Relaxed structures from a DFT study of CO adsorbed on Si-terminated CoSi2(111) precovered with 16.1 Si per nm²

They can include metastable forms and reference structures, such as a clean host or a free molecule. Learned potentials proposed many of the starting structures, and made any amorphous part.

A slab (CCo36OSi90), relaxed in rev-vdW-DF2 with the first 54 atoms held:
128
Lattice="11.3475 0 0 -5.6737 9.8272 0 0 0 30" pbc="T T F"
Si 0 2.184 6
Si 3.783 2.184 6
Si 7.565 2.184 6
Si -1.891 5.46 6
Si 1.891 5.46 6
Si 5.674 5.46 6
Si -3.782 8.735 6
Si 0 8.735 6
Si 3.783 8.735 6
Co 1.891 1.092 6.772
Co 5.674 1.092 6.772
Co 9.456 1.092 6.772
Co 0 4.368 6.772
Co 3.783 4.368 6.772
Co 7.565 4.368 6.772
Co -1.891 7.643 6.772
Co 1.891 7.643 6.772
Co 5.674 7.643 6.772
Si 0 0 7.544
Si 3.783 0 7.544
Si 7.565 0 7.544
Si -1.891 3.276 7.544
Si 1.891 3.276 7.544
Si 5.674 3.276 7.544
Si -3.783 6.552 7.544
Si 0 6.552 7.544
Si 3.783 6.552 7.544
Si 1.891 1.092 9.088
Si 5.674 1.092 9.088
Si 9.456 1.092 9.088
Si 0 4.368 9.088
Si 3.783 4.368 9.088
Si 7.565 4.368 9.088
Si -1.891 7.643 9.088
Si 1.891 7.643 9.088
Si 5.674 7.643 9.088
Co 0 0 9.861
Co 3.783 0 9.861
Co 7.565 0 9.861
Co -1.891 3.276 9.861
Co 1.891 3.276 9.861
Co 5.674 3.276 9.861
Co -3.783 6.552 9.861
Co 0 6.552 9.861
Co 3.783 6.552 9.861
Si 0 2.184 10.633
Si 3.783 2.184 10.633
Si 7.565 2.184 10.633
Si -1.891 5.46 10.633
Si 1.891 5.46 10.633
Si 5.674 5.46 10.633
Si -3.782 8.735 10.633
Si 0 8.735 10.633
Si 3.783 8.735 10.633
Si -1.865 3.26 12.182
Si 1.918 3.26 12.183
Si 5.7 3.261 12.186
Si -3.756 6.536 12.183
Si 0.026 6.537 12.179
Si 3.81 6.537 12.183
Si -5.646 9.811 12.184
Si -1.864 9.812 12.183
Si 1.918 9.813 12.182
Co 0.023 2.168 12.947
Co -1.867 5.445 12.944
Co 1.916 5.445 12.943
Co -3.759 8.722 12.948
Co 0.025 8.722 12.944
Co 3.808 8.723 12.947
Co 3.804 2.169 12.953
Co 7.589 2.17 12.951
Co 5.697 5.449 12.953
Si 1.914 1.083 13.714
Si 5.693 1.079 13.712
Si 9.469 1.085 13.711
Si 0.02 4.363 13.702
Si 3.801 4.357 13.713
Si 7.585 4.358 13.712
Si -1.865 7.628 13.702
Si 1.905 7.629 13.702
Si 5.693 7.628 13.714
Si 0.018 2.211 15.228
Si 7.578 2.177 15.249
Si -1.873 5.45 15.241
Si 1.907 5.451 15.24
Si -3.735 8.708 15.23
Si 0.017 8.725 15.241
Si 3.768 8.707 15.229
Si 3.801 2.176 15.251
Si 5.69 5.448 15.251
Co 1.908 1.085 16.087
Co 5.689 1.082 16.057
Co 9.468 1.085 16.08
Co 0.016 4.362 16.055
Co 3.796 4.36 16.057
Co 7.582 4.36 16.058
Co -1.873 7.633 16.054
Co 1.905 7.633 16.055
Co 5.689 7.633 16.088
Si -5.661 9.82 16.47
Si -1.876 3.282 16.775
Si 1.905 3.283 16.778
Si 5.687 3.268 16.777
Si -3.756 6.537 16.777
Si 0.015 6.543 16.776
Si 3.783 6.536 16.779
Si -1.866 9.811 16.777
Si 1.893 9.811 16.775
Si 1.984 1.129 18.407
Si 5.689 1.088 18.384
Si 9.397 1.127 18.4
Si 0.015 4.364 18.374
Si 3.799 4.359 18.386
Si 7.577 4.357 18.385
Si 5.689 7.545 18.409
Si -1.87 7.632 18.373
Si 1.902 7.633 18.374
Si -5.657 9.819 19.154
Si -1.877 3.302 19.44
Si 1.907 3.302 19.442
Si 5.688 3.268 19.425
Si -3.734 6.523 19.442
Si 0.017 6.542 19.426
Si 3.768 6.525 19.442
Si -1.842 9.801 19.441
Si 1.876 9.803 19.439
C 0.001 0.016 21.006
O -0.023 0.042 22.154

A slab (CCo36OSi90), relaxed in rev-vdW-DF2 with the first 54 atoms held:
128
Lattice="11.3475 0 0 -5.6737 9.8272 0 0 0 30" pbc="T T F"
Si 0 2.184 6
Si 3.783 2.184 6
Si 7.565 2.184 6
Si -1.891 5.46 6
Si 1.891 5.46 6
Si 5.674 5.46 6
Si -3.782 8.735 6
Si 0 8.735 6
Si 3.783 8.735 6
Co 1.891 1.092 6.772
Co 5.674 1.092 6.772
Co 9.456 1.092 6.772
Co 0 4.368 6.772
Co 3.783 4.368 6.772
Co 7.565 4.368 6.772
Co -1.891 7.643 6.772
Co 1.891 7.643 6.772
Co 5.674 7.643 6.772
Si 0 0 7.544
Si 3.783 0 7.544
Si 7.565 0 7.544
Si -1.891 3.276 7.544
Si 1.891 3.276 7.544
Si 5.674 3.276 7.544
Si -3.783 6.552 7.544
Si 0 6.552 7.544
Si 3.783 6.552 7.544
Si 1.891 1.092 9.088
Si 5.674 1.092 9.088
Si 9.456 1.092 9.088
Si 0 4.368 9.088
Si 3.783 4.368 9.088
Si 7.565 4.368 9.088
Si -1.891 7.643 9.088
Si 1.891 7.643 9.088
Si 5.674 7.643 9.088
Co 0 0 9.861
Co 3.783 0 9.861
Co 7.565 0 9.861
Co -1.891 3.276 9.861
Co 1.891 3.276 9.861
Co 5.674 3.276 9.861
Co -3.783 6.552 9.861
Co 0 6.552 9.861
Co 3.783 6.552 9.861
Si 0 2.184 10.633
Si 3.783 2.184 10.633
Si 7.565 2.184 10.633
Si -1.891 5.46 10.633
Si 1.891 5.46 10.633
Si 5.674 5.46 10.633
Si -3.782 8.735 10.633
Si 0 8.735 10.633
Si 3.783 8.735 10.633
Si -1.855 3.255 12.184
Si 1.927 3.255 12.183
Si 5.708 3.255 12.184
Si -3.747 6.533 12.184
Si 0.035 6.531 12.184
Si 3.818 6.531 12.184
Si -5.638 9.807 12.183
Si -1.856 9.807 12.183
Si 1.927 9.807 12.184
Co 0.03 2.166 12.95
Co 3.811 2.166 12.95
Co 7.595 2.167 12.946
Co -1.862 5.442 12.947
Co 1.921 5.443 12.947
Co 5.704 5.442 12.946
Co -3.753 8.72 12.95
Co 0.03 8.718 12.947
Co 3.812 8.718 12.947
Si 1.914 1.079 13.714
Si 5.696 1.079 13.709
Si 9.479 1.079 13.709
Si 0.023 4.354 13.709
Si 3.805 4.354 13.709
Si 7.588 4.354 13.709
Si -1.868 7.63 13.709
Si 1.914 7.63 13.71
Si 5.697 7.63 13.709
Si 7.595 2.167 15.248
Si -1.862 5.442 15.249
Si 1.921 5.443 15.249
Si 5.704 5.443 15.248
Si 0.03 8.718 15.249
Si 3.812 8.718 15.249
Si 0.03 2.166 15.253
Si 3.812 2.167 15.252
Si -3.753 8.719 15.252
Co 5.703 1.076 16.048
Co 9.483 1.076 16.049
Co 0.027 4.353 16.049
Co 3.811 4.353 16.048
Co -1.863 7.626 16.049
Co 5.701 7.627 16.049
Co 1.919 1.076 16.059
Co 7.593 4.352 16.05
Co 1.919 7.628 16.051
Si -1.867 3.261 16.777
Si 1.916 3.264 16.775
Si 5.698 3.262 16.776
Si -3.759 6.537 16.776
Si 0.025 6.538 16.777
Si 3.806 6.538 16.776
Si -5.651 9.812 16.78
Si -1.865 9.812 16.774
Si 1.916 9.813 16.776
Si 1.92 1.074 18.381
Si 5.707 1.077 18.372
Si 9.484 1.076 18.373
Si 0.025 4.352 18.374
Si 3.815 4.352 18.372
Si 7.594 4.35 18.375
Si -1.862 7.621 18.373
Si 1.92 7.626 18.375
Si 5.703 7.624 18.373
Si -1.864 3.258 19.413
Si 1.92 3.264 19.399
Si 5.702 3.259 19.412
Si -3.755 6.534 19.412
Si 0.028 6.534 19.413
Si 3.811 6.535 19.412
Si -5.649 9.808 19.407
Si -1.858 9.807 19.397
Si 1.92 9.81 19.412
C 2.315 1.268 22.058
O 2.888 1.561 22.995

A slab (CCo36OSi90), relaxed in rev-vdW-DF2 with the first 54 atoms held:
128
Lattice="11.3475 0 0 -5.6737 9.8272 0 0 0 30" pbc="T T F"
Si 0 2.184 6
Si 3.783 2.184 6
Si 7.565 2.184 6
Si -1.891 5.46 6
Si 1.891 5.46 6
Si 5.674 5.46 6
Si -3.782 8.735 6
Si 0 8.735 6
Si 3.783 8.735 6
Co 1.891 1.092 6.772
Co 5.674 1.092 6.772
Co 9.456 1.092 6.772
Co 0 4.368 6.772
Co 3.783 4.368 6.772
Co 7.565 4.368 6.772
Co -1.891 7.643 6.772
Co 1.891 7.643 6.772
Co 5.674 7.643 6.772
Si 0 0 7.544
Si 3.783 0 7.544
Si 7.565 0 7.544
Si -1.891 3.276 7.544
Si 1.891 3.276 7.544
Si 5.674 3.276 7.544
Si -3.783 6.552 7.544
Si 0 6.552 7.544
Si 3.783 6.552 7.544
Si 1.891 1.092 9.088
Si 5.674 1.092 9.088
Si 9.456 1.092 9.088
Si 0 4.368 9.088
Si 3.783 4.368 9.088
Si 7.565 4.368 9.088
Si -1.891 7.643 9.088
Si 1.891 7.643 9.088
Si 5.674 7.643 9.088
Co 0 0 9.861
Co 3.783 0 9.861
Co 7.565 0 9.861
Co -1.891 3.276 9.861
Co 1.891 3.276 9.861
Co 5.674 3.276 9.861
Co -3.783 6.552 9.861
Co 0 6.552 9.861
Co 3.783 6.552 9.861
Si 0 2.184 10.633
Si 3.783 2.184 10.633
Si 7.565 2.184 10.633
Si -1.891 5.46 10.633
Si 1.891 5.46 10.633
Si 5.674 5.46 10.633
Si -3.782 8.735 10.633
Si 0 8.735 10.633
Si 3.783 8.735 10.633
Si -1.857 3.255 12.183
Si 1.927 3.255 12.184
Si 5.71 3.255 12.183
Si -3.747 6.531 12.184
Si 0.035 6.532 12.184
Si 3.818 6.532 12.184
Si -5.638 9.807 12.184
Si -1.856 9.807 12.184
Si 1.926 9.808 12.183
Co 0.03 2.167 12.947
Co 3.812 2.166 12.948
Co -1.862 5.443 12.947
Co 1.921 5.443 12.945
Co 5.704 5.443 12.947
Co -3.753 8.719 12.947
Co 0.029 8.719 12.948
Co 3.812 8.719 12.947
Co 7.594 2.167 12.951
Si 1.914 1.079 13.71
Si 5.697 1.079 13.711
Si 9.479 1.079 13.71
Si 0.023 4.354 13.708
Si 3.805 4.355 13.707
Si 7.588 4.355 13.711
Si -1.869 7.631 13.71
Si 1.914 7.631 13.707
Si 5.697 7.631 13.71
Si 0.03 2.167 15.25
Si -1.862 5.443 15.25
Si 1.92 5.442 15.246
Si 5.704 5.443 15.25
Si -3.753 8.719 15.249
Si 3.813 8.719 15.249
Si 3.812 2.167 15.25
Si 7.595 2.167 15.254
Si 0.029 8.719 15.25
Co 0.028 4.352 16.048
Co 3.808 4.353 16.047
Co 1.919 7.626 16.047
Co 1.919 1.076 16.05
Co 5.701 1.076 16.054
Co 9.485 1.076 16.052
Co 7.593 4.353 16.052
Co -1.864 7.628 16.051
Co 5.702 7.628 16.05
Si -1.866 3.263 16.778
Si 1.915 3.262 16.776
Si 5.697 3.264 16.773
Si -3.758 6.539 16.779
Si 0.024 6.538 16.776
Si 3.807 6.538 16.775
Si -5.648 9.813 16.778
Si -1.867 9.813 16.779
Si 1.916 9.812 16.773
Si 1.921 1.076 18.375
Si 5.703 1.075 18.378
Si 9.49 1.077 18.377
Si 0.032 4.352 18.373
Si 3.807 4.354 18.37
Si 7.598 4.353 18.377
Si -1.861 7.627 18.375
Si 1.921 7.62 18.37
Si 5.704 7.627 18.375
Si -1.859 3.261 19.41
Si 1.92 3.26 19.412
Si 5.7 3.266 19.395
Si -3.753 6.537 19.413
Si 0.03 6.535 19.412
Si 3.812 6.535 19.412
Si -5.642 9.81 19.413
Si -1.864 9.81 19.412
Si 1.925 9.805 19.396
C 6.734 1.679 22.278
O 5.893 1.19 22.863

A slab (CCo36OSi90), relaxed in rev-vdW-DF2 with the first 54 atoms held:
128
Lattice="11.3475 0 0 -5.6737 9.8272 0 0 0 30" pbc="T T F"
Si 0 2.184 6
Si 3.783 2.184 6
Si 7.565 2.184 6
Si -1.891 5.46 6
Si 1.891 5.46 6
Si 5.674 5.46 6
Si -3.782 8.735 6
Si 0 8.735 6
Si 3.783 8.735 6
Co 1.891 1.092 6.772
Co 5.674 1.092 6.772
Co 9.456 1.092 6.772
Co 0 4.368 6.772
Co 3.783 4.368 6.772
Co 7.565 4.368 6.772
Co -1.891 7.643 6.772
Co 1.891 7.643 6.772
Co 5.674 7.643 6.772
Si 0 0 7.544
Si 3.783 0 7.544
Si 7.565 0 7.544
Si -1.891 3.276 7.544
Si 1.891 3.276 7.544
Si 5.674 3.276 7.544
Si -3.783 6.552 7.544
Si 0 6.552 7.544
Si 3.783 6.552 7.544
Si 1.891 1.092 9.088
Si 5.674 1.092 9.088
Si 9.456 1.092 9.088
Si 0 4.368 9.088
Si 3.783 4.368 9.088
Si 7.565 4.368 9.088
Si -1.891 7.643 9.088
Si 1.891 7.643 9.088
Si 5.674 7.643 9.088
Co 0 0 9.861
Co 3.783 0 9.861
Co 7.565 0 9.861
Co -1.891 3.276 9.861
Co 1.891 3.276 9.861
Co 5.674 3.276 9.861
Co -3.783 6.552 9.861
Co 0 6.552 9.861
Co 3.783 6.552 9.861
Si 0 2.184 10.633
Si 3.783 2.184 10.633
Si 7.565 2.184 10.633
Si -1.891 5.46 10.633
Si 1.891 5.46 10.633
Si 5.674 5.46 10.633
Si -3.782 8.735 10.633
Si 0 8.735 10.633
Si 3.783 8.735 10.633
Si -1.856 3.257 12.184
Si 1.926 3.255 12.184
Si 5.709 3.255 12.184
Si -3.747 6.531 12.183
Si 0.035 6.531 12.183
Si 3.818 6.531 12.184
Si -5.638 9.806 12.184
Si -1.856 9.806 12.183
Si 1.925 9.806 12.184
Co 0.029 2.167 12.946
Co 3.812 2.167 12.947
Co 7.595 2.166 12.946
Co -1.862 5.444 12.95
Co 1.921 5.442 12.947
Co 5.703 5.442 12.947
Co -3.752 8.718 12.95
Co 0.028 8.717 12.95
Co 3.812 8.718 12.947
Si 1.914 1.078 13.709
Si 5.696 1.078 13.709
Si 9.479 1.079 13.709
Si 0.023 4.354 13.709
Si 3.805 4.354 13.71
Si 7.588 4.354 13.709
Si -1.869 7.63 13.714
Si 1.914 7.63 13.709
Si 5.697 7.63 13.709
Si 0.029 2.166 15.248
Si 3.812 2.167 15.249
Si 7.594 2.166 15.248
Si 1.921 5.442 15.249
Si 5.703 5.442 15.249
Si 3.812 8.719 15.249
Si -1.862 5.442 15.252
Si -3.753 8.718 15.253
Si 0.029 8.718 15.252
Co 1.918 1.077 16.049
Co 5.702 1.077 16.049
Co 0.028 4.35 16.048
Co 7.591 4.35 16.048
Co 1.92 7.627 16.049
Co 5.7 7.627 16.049
Co 9.484 1.076 16.05
Co 3.81 4.352 16.051
Co -1.864 7.627 16.059
Si -1.867 3.262 16.776
Si 1.916 3.261 16.776
Si 5.697 3.261 16.776
Si -3.76 6.536 16.775
Si 0.026 6.536 16.775
Si 3.807 6.537 16.777
Si -5.649 9.813 16.777
Si -1.867 9.815 16.78
Si 1.915 9.813 16.777
Si 1.919 1.076 18.373
Si 5.705 1.076 18.373
Si 9.486 1.075 18.375
Si 0.03 4.347 18.372
Si 7.594 4.347 18.372
Si 3.812 4.351 18.375
Si -1.861 7.628 18.381
Si 1.925 7.629 18.373
Si 5.699 7.629 18.374
Si -1.862 3.259 19.411
Si 1.92 3.259 19.412
Si 5.702 3.259 19.412
Si -3.759 6.533 19.398
Si 0.034 6.533 19.398
Si 3.811 6.535 19.413
Si -5.645 9.812 19.413
Si -1.863 9.816 19.408
Si 1.92 9.812 19.412
C -1.861 7.153 22.081
O -1.854 6.481 22.997

A slab (CCo36OSi90), relaxed in rev-vdW-DF2 with the first 54 atoms held:
128
Lattice="11.3475 0 0 -5.6737 9.8272 0 0 0 30" pbc="T T F"
Si 0 2.184 6
Si 3.783 2.184 6
Si 7.565 2.184 6
Si -1.891 5.46 6
Si 1.891 5.46 6
Si 5.674 5.46 6
Si -3.782 8.735 6
Si 0 8.735 6
Si 3.783 8.735 6
Co 1.891 1.092 6.772
Co 5.674 1.092 6.772
Co 9.456 1.092 6.772
Co 0 4.368 6.772
Co 3.783 4.368 6.772
Co 7.565 4.368 6.772
Co -1.891 7.643 6.772
Co 1.891 7.643 6.772
Co 5.674 7.643 6.772
Si 0 0 7.544
Si 3.783 0 7.544
Si 7.565 0 7.544
Si -1.891 3.276 7.544
Si 1.891 3.276 7.544
Si 5.674 3.276 7.544
Si -3.783 6.552 7.544
Si 0 6.552 7.544
Si 3.783 6.552 7.544
Si 1.891 1.092 9.088
Si 5.674 1.092 9.088
Si 9.456 1.092 9.088
Si 0 4.368 9.088
Si 3.783 4.368 9.088
Si 7.565 4.368 9.088
Si -1.891 7.643 9.088
Si 1.891 7.643 9.088
Si 5.674 7.643 9.088
Co 0 0 9.861
Co 3.783 0 9.861
Co 7.565 0 9.861
Co -1.891 3.276 9.861
Co 1.891 3.276 9.861
Co 5.674 3.276 9.861
Co -3.783 6.552 9.861
Co 0 6.552 9.861
Co 3.783 6.552 9.861
Si 0 2.184 10.633
Si 3.783 2.184 10.633
Si 7.565 2.184 10.633
Si -1.891 5.46 10.633
Si 1.891 5.46 10.633
Si 5.674 5.46 10.633
Si -3.782 8.735 10.633
Si 0 8.735 10.633
Si 3.783 8.735 10.633
Si -1.856 3.255 12.184
Si 1.927 3.256 12.183
Si 5.708 3.256 12.183
Si -3.748 6.53 12.184
Si 0.036 6.531 12.184
Si 3.818 6.531 12.183
Si -5.638 9.807 12.184
Si -1.856 9.808 12.184
Si 1.926 9.807 12.184
Co 0.029 2.167 12.947
Co 3.812 2.168 12.95
Co 7.595 2.167 12.947
Co -1.862 5.443 12.946
Co 1.922 5.442 12.95
Co 5.702 5.442 12.95
Co -3.753 8.718 12.946
Co 0.029 8.718 12.947
Co 3.812 8.718 12.947
Si 1.914 1.079 13.709
Si 5.696 1.079 13.709
Si 9.479 1.079 13.71
Si 0.023 4.354 13.709
Si 3.805 4.355 13.714
Si 7.588 4.355 13.709
Si -1.868 7.63 13.709
Si 1.914 7.63 13.709
Si 5.697 7.63 13.709
Si 0.029 2.167 15.249
Si 7.595 2.167 15.249
Si -1.861 5.443 15.248
Si -3.752 8.718 15.248
Si 0.029 8.718 15.249
Si 3.812 8.719 15.249
Si 3.812 2.167 15.252
Si 1.921 5.442 15.253
Si 5.703 5.442 15.252
Co 1.918 1.075 16.049
Co 5.702 1.075 16.049
Co 0.026 4.352 16.049
Co 7.594 4.352 16.048
Co 1.918 7.629 16.049
Co 5.702 7.629 16.048
Co 9.483 1.076 16.051
Co 3.81 4.352 16.059
Co -1.864 7.627 16.05
Si -1.867 3.261 16.776
Si 1.914 3.261 16.78
Si 5.7 3.261 16.775
Si -3.758 6.537 16.776
Si 0.024 6.537 16.777
Si 3.807 6.54 16.775
Si -5.65 9.814 16.776
Si -1.867 9.813 16.776
Si 1.916 9.814 16.777
Si 1.92 1.073 18.373
Si 5.702 1.07 18.374
Si 9.485 1.075 18.375
Si 3.811 4.35 18.381
Si 0.027 4.352 18.373
Si 7.598 4.352 18.372
Si -1.862 7.626 18.375
Si 1.916 7.628 18.374
Si 5.706 7.628 18.372
Si -1.863 3.259 19.412
Si 1.915 3.257 19.406
Si 5.707 3.256 19.399
Si -3.754 6.535 19.411
Si 0.027 6.534 19.413
Si 3.811 6.54 19.398
Si -5.645 9.811 19.412
Si -1.864 9.81 19.412
Si 1.919 9.81 19.413
C 4.19 4.579 22.064
O 4.757 4.903 22.994
